Relaxed structures: P63mc CdS(0001)B on P-3m1 Li2CeP2(0001)

4 cells of CdS(0001)B on 4 of Li2CeP2(0001), with [2-1-10] along [11-20]; the film is strained by −0.2% and −0.2% in the plane and +0.2% along its normal. The learned potential PET-MAD placed the film on the substrate, for up to three pairs of terminations. DFT then relaxed up to 6 Å on each side of the interface, with the rest of the substrate held and the rest of the film rigid, and the same atoms of each slab alone.

The interface (28 Cd, 16 Ce, 32 Li, 32 P and 28 S atoms), relaxed in r2SCAN+rVV10:
136
Lattice="8.2784 0 0 -4.1392 7.1693 0 0 0 61.44" pbc="T T F"
Li 2.075 1.203 6.952
Li 6.214 1.203 6.952
Li 0.005 4.787 6.952
Li 4.144 4.787 6.952
P 0.005 2.396 7.806
P 4.144 2.396 7.806
P -2.064 5.981 7.806
P 2.075 5.981 7.806
Ce 0.007 0.005 9.354
Ce 4.146 0.005 9.354
Ce -2.063 3.59 9.354
Ce 2.077 3.59 9.354
P 2.073 1.197 10.879
P 6.212 1.197 10.879
P 0.003 4.781 10.879
P 4.142 4.781 10.879
Li 0 2.39 11.833
Li 4.139 2.39 11.833
Li -2.07 5.974 11.833
Li 2.07 5.974 11.833
Li 2.07 1.195 13.433
Li 6.209 1.195 13.433
Li 0 4.78 13.433
Li 4.139 4.78 13.433
P 0 2.39 14.41
P 4.139 2.39 14.41
P -2.07 5.974 14.41
P 2.07 5.974 14.41
Ce 0 0 15.948
Ce 4.139 0 15.948
Ce -2.07 3.585 15.948
Ce 2.07 3.585 15.948
P 2.07 1.195 17.485
P 6.209 1.195 17.485
P 0 4.78 17.485
P 4.139 4.78 17.485
Li 0 2.39 18.462
Li 4.139 2.39 18.462
Li -2.07 5.974 18.462
Li 2.07 5.974 18.462
Li 2.07 1.195 20.062
Li 6.209 1.195 20.062
Li 0 4.78 20.062
Li 4.139 4.78 20.062
P 0 2.39 21.04
P 4.139 2.39 21.04
P -2.07 5.974 21.04
P 2.07 5.974 21.04
Ce 0 0 22.577
Ce 4.139 0 22.577
Ce -2.07 3.585 22.577
Ce 2.07 3.585 22.577
P 2.07 1.195 24.115
P 6.209 1.195 24.115
P 0 4.78 24.115
P 4.139 4.78 24.115
Li 0 2.39 25.092
Li 4.139 2.39 25.092
Li -2.07 5.974 25.092
Li 2.07 5.974 25.092
Li 2.07 1.195 26.692
Li 6.209 1.195 26.692
Li 0 4.78 26.692
Li 4.139 4.78 26.692
P 0.009 2.385 27.65
P 4.131 2.385 27.649
P -2.07 5.984 27.649
P 2.071 5.973 27.665
Ce -2.069 3.584 29.159
Ce 2.07 3.589 29.184
Ce 0.004 7.167 29.184
Ce 4.136 7.167 29.183
P 2.069 1.195 30.592
P 6.209 1.246 30.753
P -0.045 4.753 30.753
P 4.185 4.753 30.757
Li 0.215 2.259 31.764
Li 3.921 2.26 31.764
Li 2.071 5.973 31.84
Li -2.07 6.228 31.761
Cd 6.205 3.59 32.474
S 4.21 2.447 34.115
S -0.092 2.451 34.114
S -2.077 5.898 34.114
S 2.064 5.988 34.166
Cd 2.057 1.21 34.88
Cd 6.196 1.137 35.065
Cd 0.051 4.833 35.063
Cd 4.071 4.827 35.063
S 2.066 1.212 37.445
S 6.207 1.213 37.577
S -0.003 4.797 37.577
S 4.138 4.797 37.577
Cd -0.001 2.406 38.382
Cd 4.138 2.406 38.382
Cd -2.071 5.991 38.382
Cd 2.069 5.991 38.382
S -0.004 2.408 40.92
S 4.135 2.408 40.92
S -2.074 5.992 40.92
S 2.066 5.992 40.92
Cd 2.066 1.213 41.773
Cd 6.205 1.213 41.773
Cd -0.004 4.798 41.773
Cd 4.136 4.798 41.773
S 2.069 1.212 44.311
S 6.208 1.212 44.311
S 0 4.797 44.311
S 4.139 4.797 44.311
Cd -0.001 2.406 45.159
Cd 4.138 2.406 45.159
Cd -2.071 5.991 45.159
Cd 2.069 5.991 45.159
S -0.004 2.408 47.698
S 4.135 2.408 47.698
S -2.074 5.992 47.698
S 2.066 5.992 47.698
Cd 2.066 1.213 48.551
Cd 6.205 1.213 48.551
Cd -0.004 4.798 48.551
Cd 4.136 4.798 48.551
S 0.002 4.804 51.035
S 2.054 1.204 51.1
S 6.234 1.204 51.099
S 4.141 4.83 51.1
Cd 4.145 2.414 51.866
Cd 0.005 2.47 51.975
Cd -2.016 5.966 51.985
Cd 2.02 5.966 51.985
S 4.148 2.418 54.443
S 0.007 2.647 54.493
S -1.879 5.893 54.504
S 1.88 5.894 54.504
Cd 1.938 1.149 54.55
Cd 6.362 1.144 54.553
Cd 4.138 4.968 54.561

The strained slab of P63mc CdS(0001)B alone (28 Cd and 28 S atoms), relaxed in r2SCAN+rVV10:
56
Lattice="8.2784 0 0 -4.1392 7.1693 0 0 0 34.56" pbc="T T F"
Cd -2.085 3.611 6.548
S 2.062 5.998 7.379
S -0.092 2.461 7.536
S 4.208 2.46 7.545
S -2.079 5.907 7.545
Cd 2.052 1.222 8.217
Cd 6.195 1.031 8.498
Cd 0.152 4.901 8.498
Cd 3.964 4.899 8.501
S 2.065 1.218 10.807
S 6.205 1.214 11.001
S 0 4.805 11.001
S 4.132 4.805 11.003
Cd -0.002 2.412 11.785
Cd 4.137 2.412 11.785
Cd -2.072 5.997 11.785
Cd 2.067 5.997 11.785
S -0.005 2.414 14.324
S 4.134 2.414 14.324
S -2.075 5.998 14.324
S 2.064 5.998 14.324
Cd 2.065 1.219 15.177
Cd 6.204 1.219 15.177
Cd -0.005 4.804 15.177
Cd 4.134 4.804 15.177
S 2.068 1.218 17.715
S 6.207 1.218 17.715
S -0.002 4.803 17.715
S 4.137 4.803 17.715
Cd -0.002 2.412 18.563
Cd 4.137 2.412 18.563
Cd -2.072 5.997 18.563
Cd 2.067 5.997 18.563
S -0.005 2.414 21.102
S 4.134 2.414 21.102
S -2.075 5.998 21.102
S 2.064 5.998 21.102
Cd 2.065 1.219 21.955
Cd 6.204 1.219 21.955
Cd -0.005 4.804 21.955
Cd 4.134 4.804 21.955
S 0 4.81 24.438
S 2.053 1.21 24.503
S 6.232 1.21 24.503
S 4.14 4.835 24.504
Cd 4.144 2.42 25.27
Cd 0.003 2.476 25.379
Cd -2.017 5.972 25.389
Cd 2.018 5.972 25.388
S 4.147 2.424 27.847
S 0.006 2.652 27.897
S -1.881 5.899 27.908
S 1.879 5.9 27.907
Cd 6.361 1.15 27.957
Cd 1.936 1.155 27.954
Cd 4.137 4.974 27.964

The interface (28 Cd, 16 Ce, 32 Li, 32 P and 28 S atoms), relaxed in r2SCAN+rVV10:
136
Lattice="8.2784 0 0 -4.1392 7.1693 0 0 0 64" pbc="T T F"
Li 2.075 1.203 7.005
Li 6.214 1.203 7.005
Li 0.005 4.787 7.005
Li 4.144 4.787 7.005
P 0.005 2.396 7.859
P 4.144 2.396 7.859
P -2.064 5.981 7.859
P 2.075 5.981 7.859
Ce 0.007 0.005 9.406
Ce 4.146 0.005 9.406
Ce -2.063 3.59 9.406
Ce 2.077 3.59 9.406
P 2.073 1.197 10.932
P 6.212 1.197 10.932
P 0.003 4.781 10.932
P 4.142 4.781 10.932
Li 0 2.39 11.886
Li 4.139 2.39 11.886
Li -2.07 5.974 11.886
Li 2.07 5.974 11.886
Li 2.07 1.195 13.486
Li 6.209 1.195 13.486
Li 0 4.78 13.486
Li 4.139 4.78 13.486
P 0 2.39 14.463
P 4.139 2.39 14.463
P -2.07 5.974 14.463
P 2.07 5.974 14.463
Ce 0 0 16
Ce 4.139 0 16
Ce -2.07 3.585 16
Ce 2.07 3.585 16
P 2.07 1.195 17.538
P 6.209 1.195 17.538
P 0 4.78 17.538
P 4.139 4.78 17.538
Li 0 2.39 18.515
Li 4.139 2.39 18.515
Li -2.07 5.974 18.515
Li 2.07 5.974 18.515
Li 2.07 1.195 20.115
Li 6.209 1.195 20.115
Li 0 4.78 20.115
Li 4.139 4.78 20.115
P 0 2.39 21.092
P 4.139 2.39 21.092
P -2.07 5.974 21.092
P 2.07 5.974 21.092
Ce 0 0 22.63
Ce 4.139 0 22.63
Ce -2.07 3.585 22.63
Ce 2.07 3.585 22.63
P 2.07 1.195 24.167
P 6.209 1.195 24.167
P 0 4.78 24.167
P 4.139 4.78 24.167
Li 0 2.39 25.144
Li 4.139 2.39 25.144
Li -2.07 5.974 25.144
Li 2.07 5.974 25.144
Li 2.07 1.195 26.744
Li 6.209 1.195 26.744
Li 0 4.78 26.744
Li 4.139 4.78 26.744
P 0.002 2.388 27.706
P 4.14 2.378 27.713
P -2.06 5.979 27.713
P 2.062 5.978 27.714
Ce 2.073 3.585 29.245
Ce 6.208 3.584 29.245
Ce 4.14 7.165 29.245
Ce 0.001 7.168 29.264
P 4.141 4.777 30.724
P 2.064 1.198 30.799
P 6.218 1.197 30.796
P 0.002 4.769 30.796
Li 0.001 2.388 31.638
Li 4.143 2.405 31.731
Li -2.082 5.962 31.731
Li 2.089 5.962 31.733
S 4.15 2.485 34.144
S -2.151 5.934 34.145
S 2.151 5.923 34.15
Cd 2.366 1.034 34.98
Cd 5.93 1.029 34.979
Cd -0.004 5.11 34.98
Cd 4.142 4.78 35.157
S 2.07 1.205 37.506
S 6.234 1.203 37.505
S 0.01 4.767 37.506
S 4.151 4.781 37.669
Cd 0.014 2.39 38.397
Cd 4.155 2.366 38.391
Cd -2.036 5.988 38.392
Cd 2.061 5.987 38.391
S 0.01 2.394 40.926
S 4.149 2.394 40.926
S -2.06 5.979 40.926
S 2.079 5.979 40.926
Cd 2.08 1.198 41.774
Cd 6.219 1.198 41.774
Cd 0.01 4.783 41.774
Cd 4.149 4.783 41.774
S 2.077 1.196 44.313
S 6.216 1.196 44.313
S 0.007 4.781 44.313
S 4.147 4.781 44.313
Cd 0.007 2.392 45.166
Cd 4.147 2.392 45.166
Cd -2.062 5.976 45.166
Cd 2.077 5.976 45.166
S 0.01 2.394 47.703
S 4.149 2.394 47.703
S -2.06 5.979 47.703
S 2.079 5.979 47.703
Cd 2.08 1.198 48.552
Cd 6.219 1.198 48.552
Cd 0.01 4.783 48.552
Cd 4.149 4.783 48.552
S 2.077 1.196 51.09
S 6.216 1.196 51.09
S 0.007 4.781 51.09
S 4.147 4.781 51.09
Cd -0.017 2.405 51.828
Cd 4.174 2.406 51.828
Cd -2.063 5.945 51.838
Cd 2.076 5.974 52.231
S -0.006 2.411 54.339
S 4.16 2.411 54.34
S -2.057 5.986 54.348
Cd 2.076 1.218 54.483
S 2.076 5.986 54.913
Cd 6.215 1.447 55.516
Cd -0.2 4.672 55.518
Cd 4.362 4.675 55.512
S -2.059 3.598 57.003

The strained slab of P63mc CdS(0001)B alone (28 Cd and 28 S atoms), relaxed in r2SCAN+rVV10:
56
Lattice="8.2784 0 0 -4.1392 7.1693 0 0 0 36" pbc="T T F"
S 4.154 2.459 6.514
S -2.111 5.943 6.514
S 2.145 5.941 6.515
Cd 2.49 0.963 7.511
Cd 5.817 0.962 7.505
Cd 4.155 4.782 7.519
Cd 0.015 5.25 7.509
S 2.083 1.2 9.999
S 6.235 1.2 9.994
S 0.019 4.773 9.997
S 4.158 4.78 10.068
Cd 0.021 2.389 10.864
Cd 4.161 2.395 10.861
Cd -2.053 5.971 10.861
Cd 2.095 5.973 10.86
S 0.018 2.392 13.392
S 4.158 2.392 13.392
S -2.051 5.976 13.392
S 2.088 5.976 13.392
Cd 2.088 1.196 14.24
Cd 6.228 1.196 14.24
Cd 0.019 4.781 14.24
Cd 4.158 4.781 14.24
S 2.086 1.194 16.779
S 6.225 1.194 16.779
S 0.016 4.779 16.779
S 4.155 4.779 16.779
Cd 0.016 2.39 17.632
Cd 4.155 2.39 17.632
Cd -2.054 5.974 17.632
Cd 2.086 5.974 17.632
S 0.018 2.392 20.169
S 4.158 2.392 20.169
S -2.051 5.976 20.169
S 2.088 5.976 20.169
Cd 2.088 1.196 21.017
Cd 6.228 1.196 21.017
Cd 0.019 4.781 21.017
Cd 4.158 4.781 21.017
S 2.086 1.194 23.556
S 6.225 1.194 23.556
S 0.016 4.779 23.556
S 4.155 4.779 23.556
Cd -0.009 2.403 24.294
Cd 4.182 2.404 24.294
Cd -2.054 5.943 24.304
Cd 2.084 5.972 24.697
S 0.002 2.409 26.805
S 4.168 2.409 26.806
S -2.048 5.984 26.814
Cd 2.085 1.216 26.948
S 2.085 5.984 27.379
Cd 6.223 1.445 27.982
Cd -0.191 4.67 27.984
Cd 4.37 4.673 27.978
S -2.05 3.596 29.468
